Relaxed structures: In0.375Al0.1875Ga0.4375As/In0.5Ga0.5As on In0.375Al0.625As(001)

Each layer is strained to the substrate's lattice, and an alloy is one quasirandom cell.

A superlattice of the two layers (Al5As48Ga24In19), relaxed in r2SCAN:
96
Lattice="8.235 0 0 0 8.235 0 0 0 35.1565" pbc="T T T"
Al 0 4.146 0.668
Ga 4.121 4.145 0.71
Al -0.001 8.199 0.719
Ga 4.12 8.193 0.742
As 6.19 4.194 2.037
As 2.051 4.137 2.067
As 6.184 8.143 2.109
As 2.055 8.216 2.14
Ga 2.062 2.1 3.5
Ga 2.059 6.138 3.517
Ga 6.178 6.13 3.526
In 6.182 2.086 3.576
As 0.006 6.077 4.905
As 4.112 6.086 4.903
As 0.132 2.153 5.017
As 3.995 2.153 5.013
Al 0.035 4.151 6.438
Ga 4.073 4.157 6.438
In 0.046 8.196 6.446
In 4.074 8.201 6.451
As 6.176 4.122 7.771
As 2.052 4.228 7.898
As 6.18 0.008 7.962
As 2.058 8.131 8.089
In 2.055 2.108 9.475
In 6.177 2.115 9.473
Ga 2.06 6.133 9.476
In 6.182 6.132 9.469
As 0.112 6.148 10.978
As 4.014 6.152 10.962
As -0.001 2.078 11.094
As 4.114 2.072 11.076
Al 0.036 4.146 12.418
Ga 4.075 4.147 12.4
Al 0.034 8.2 12.377
Ga 4.073 8.197 12.384
As 6.161 4.23 13.704
As 6.174 8.12 13.699
As 2.052 0.005 13.838
As 2.072 4.111 13.843
In 6.157 2.062 15.167
Ga 2.072 6.169 15.218
Ga 6.153 6.168 15.195
Ga 2.081 2.066 15.261
As 8.224 6.109 16.557
As 4.119 6.183 16.627
As 4.06 2.045 16.733
As 0.064 2.138 16.662
Ga 8.231 4.158 18.05
Ga 4.116 4.148 18.052
Ga 4.117 8.197 18.087
In 8.226 8.205 18.125
As 2.057 4.148 19.413
As 6.17 4.196 19.459
As 6.053 8.147 19.598
As 2.174 8.222 19.553
Ga 6.128 6.128 21.008
In 2.106 2.112 21.054
In 6.136 2.098 21.053
In 2.093 6.137 21.094
As 8.103 6.172 22.466
As 0.003 2.054 22.587
As 4.241 6.07 22.594
As 4.123 2.172 22.715
Ga 4.165 4.16 24.136
In 8.195 4.153 24.122
In 4.158 8.202 24.134
In 8.186 8.191 24.129
As 2.165 4.224 25.556
As 6.076 4.122 25.678
As 2.055 8.124 25.677
As 6.172 0.007 25.799
In 2.095 2.095 27.098
Ga 6.135 2.102 27.119
Ga 2.101 6.132 27.092
Ga 6.144 6.143 27.106
As 0.004 6.064 28.423
As 8.128 2.177 28.529
As 4.124 6.167 28.546
As 4.222 2.061 28.652
In 8.198 8.205 29.935
Ga 4.153 4.148 29.993
Ga 8.194 4.158 29.968
Ga 4.163 8.198 29.984
As 2.05 4.111 31.298
As 2.149 0.013 31.357
As 6.178 4.228 31.437
As 6.096 8.125 31.498
In 2.079 2.074 32.944
In 2.071 6.166 32.903
In 6.166 2.07 32.951
Ga 6.16 6.166 32.975
As 8.167 6.186 34.426
As 0.005 2.044 34.545
As 4.18 6.167 34.453
As 4.121 2.054 34.571
